Relaxed surfaces of InNBrH (Pmn21)

Miller indices refer to the conventional cell with roughly a = 3.5 Å, b = 6.2 Å, c = 5.8 Å. A slab's termination, or an adsorbate's site, needn't be the most stable one. Unless it was free, the lattice is the bulk crystal's, which may come from another functional.

A (010) slab (6 Br, 6 H, 6 In and 6 N atoms), relaxed in r2SCAN+rVV10:
24
Lattice="3.5178 0 0 0 5.8013 0 0 0 31.2569" pbc="T T F"
Br 1.759 4.335 6.889
H 1.759 1.186 7.702
N 1.759 1.644 8.619
In 0 2.95 8.564
In 1.759 0.031 10.03
N 0 4.558 9.976
H 0 4.115 10.9
Br 0 1.521 11.652
Br 1.759 4.421 13.283
H 1.759 1.219 14.027
In 0 2.927 14.909
N 1.759 1.655 14.955
In 1.759 0.027 16.348
N 0 4.556 16.302
H 0 4.119 17.23
Br 0 1.52 17.974
Br 1.759 4.422 19.605
H 1.759 1.214 20.357
In 0 2.931 21.227
N 1.759 1.657 21.281
N 0 4.545 22.638
In 1.759 0.05 22.693
H 0 4.087 23.555
Br 0 1.434 24.368

A (010) slab (8 Br, 8 H, 8 In and 8 N atoms), relaxed in r2SCAN+rVV10 with the first 12 atoms held:
32
Lattice="3.5178 0 0 0 5.8013 0 0 0 37.4198" pbc="T T F"
In 0 2.897 14.946
N 1.759 1.646 14.96
N 0 4.547 16.297
In 1.759 5.798 16.31
H 0 4.132 17.23
Br 0 1.512 17.924
Br 1.759 4.412 19.496
H 1.759 1.232 20.19
N 1.759 1.646 21.123
In 0 2.897 21.109
N 0 4.547 22.459
In 1.759 5.798 22.473
Br 1.759 4.318 6.915
H 1.759 1.175 7.726
N 1.759 1.629 8.645
In 0 2.935 8.59
N 0 4.543 10.001
In 1.759 0.015 10.056
H 0 4.101 10.926
Br 0 1.51 11.675
Br 1.759 4.407 13.308
H 1.759 1.233 14.022
H 0 4.134 23.398
Br 0 1.507 24.112
Br 1.759 4.411 25.745
H 1.759 1.2 26.494
N 1.759 1.643 27.418
In 0 2.916 27.364
In 1.759 0.035 28.83
N 0 4.529 28.775
H 0 4.076 29.693
Br 0 1.418 30.505
